Relaxed structures: Pnma Sb2S3(100) on Fd-3m Si(110)

1 cell of Sb2S3(100) on 2 of Si(110), with [010] along [1-10]; the film is strained by +0.0% and −3.2% in the plane and +1.5% along its normal. The learned potential PET-MAD placed the film on the substrate, for up to three pairs of terminations. DFT then relaxed up to 6 Å on each side of the interface, with the rest of the substrate held and the rest of the film rigid, and the same atoms of each slab alone.

The interface (4 H, 24 S, 16 Sb and 48 Si atoms), relaxed in r2SCAN+rVV10:
92
Lattice="3.8403 0 0 0 10.862 0 0 0 60.48" pbc="T T F"
H 0.008 2.223 7.212
H 1.932 4.58 7.212
H 0.008 7.654 7.212
H 1.932 10.011 7.212
Si 1.927 0.02 8.428
Si 0.008 1.355 8.429
Si 1.927 5.451 8.428
Si 0.008 6.786 8.429
Si 0.006 2.723 10.328
Si 1.927 4.077 10.327
Si 0.006 8.154 10.328
Si 1.927 9.508 10.327
Si 1.922 0.004 12.242
Si 0.004 1.359 12.241
Si 1.922 5.435 12.242
Si 0.004 6.79 12.241
Si 0 2.716 14.155
Si 1.92 4.073 14.155
Si 0 8.146 14.155
Si 1.92 9.504 14.155
Si 1.92 0 16.075
Si 0 1.358 16.075
Si 1.92 5.431 16.075
Si 0 6.789 16.075
Si 0 2.716 17.995
Si 1.92 4.073 17.995
Si 0 8.146 17.995
Si 1.92 9.504 17.995
Si 1.92 0 19.916
Si 0 1.358 19.916
Si 1.92 5.431 19.916
Si 0 6.789 19.916
Si 0 2.716 21.836
Si 1.92 4.073 21.836
Si 0 8.146 21.836
Si 1.92 9.504 21.836
Si 1.92 0 23.756
Si 0 1.358 23.756
Si 1.92 5.431 23.756
Si 0 6.789 23.756
Si 3.839 2.729 25.665
Si 1.918 4.085 25.693
Si 3.839 8.121 25.714
Si 1.919 9.484 25.651
Si 1.92 0.081 27.481
Si 0 1.425 27.621
Si 3.838 6.679 27.606
Si 1.917 5.338 27.694
Si 1.919 9.413 29.224
Si 3.837 2.926 29.435
Si 3.834 8.112 29.474
Si 1.916 4.262 29.799
S 1.978 10.58 31.046
S 3.825 7.519 31.579
Sb 0.049 1.51 31.667
S 2.003 2.901 32.915
Sb 2.089 8.925 33.072
Sb 0.035 4.994 33.699
S 3.798 10.454 34.25
S 1.969 6.281 34.803
Sb 2.212 1.633 35.166
S 0.071 3.435 35.744
S 1.801 8.897 36.932
Sb 3.724 7.19 37.593
S 3.717 0.744 37.876
S 1.804 5.449 38.777
Sb 1.798 10.363 39.013
Sb 3.726 3.244 39.611
S 3.719 8.192 39.857
S 1.806 2.028 40.762
Sb 1.802 6.439 41.05
S 3.721 4.73 41.69
S 1.799 10.151 42.742
Sb 3.717 0.995 43.407
S 3.721 7.44 43.685
S 1.796 2.744 44.585
Sb 1.8 8.678 44.821
Sb 3.715 4.934 45.434
S 3.719 10.856 45.674
S 1.794 6.16 46.575
Sb 1.797 1.749 46.852
S 3.718 3.458 47.515
S 1.796 8.908 48.508
Sb 3.716 7.154 49.201
S 3.716 0.788 49.536
S 1.803 5.468 50.369
Sb 1.797 10.299 50.598
Sb 3.721 3.048 51.351
S 3.718 8.226 51.424
S 1.802 1.937 52.558
Sb 1.798 6.382 52.638
S 3.718 4.771 53.355

The strained slab of Pnma Sb2S3(100) alone (24 S and 16 Sb atoms), relaxed in r2SCAN+rVV10:
40
Lattice="3.8403 0 0 0 10.862 0 0 0 35.84" pbc="T T F"
S 1.808 10.21 6.772
Sb 3.728 0.973 7.508
S 3.727 7.373 7.583
S 1.808 2.782 8.724
Sb 1.807 8.523 8.758
Sb 3.728 4.909 9.554
S 3.73 0.033 9.761
S 1.808 6.233 10.619
Sb 1.808 1.73 10.951
S 3.729 3.49 11.629
S 1.808 8.911 12.626
Sb 3.731 7.204 13.287
S 3.724 0.758 13.57
S 1.811 5.462 14.47
Sb 1.805 10.377 14.707
Sb 3.733 3.258 15.305
S 3.726 8.206 15.55
S 1.813 2.042 16.455
Sb 1.809 6.453 16.744
S 3.728 4.744 17.383
S 1.806 10.165 18.436
Sb 3.724 1.009 19.101
S 3.728 7.454 19.379
S 1.803 2.758 20.279
Sb 1.807 8.692 20.514
Sb 3.722 4.948 21.128
S 3.726 0.008 21.368
S 1.801 6.174 22.269
Sb 1.804 1.763 22.545
S 3.725 3.472 23.209
S 1.803 8.922 24.202
Sb 3.723 7.168 24.894
S 3.723 0.802 25.23
S 1.81 5.481 26.062
Sb 1.804 10.312 26.292
Sb 3.729 3.062 27.044
S 3.725 8.24 27.118
S 1.809 1.951 28.251
Sb 1.805 6.396 28.332
S 3.725 4.784 29.049
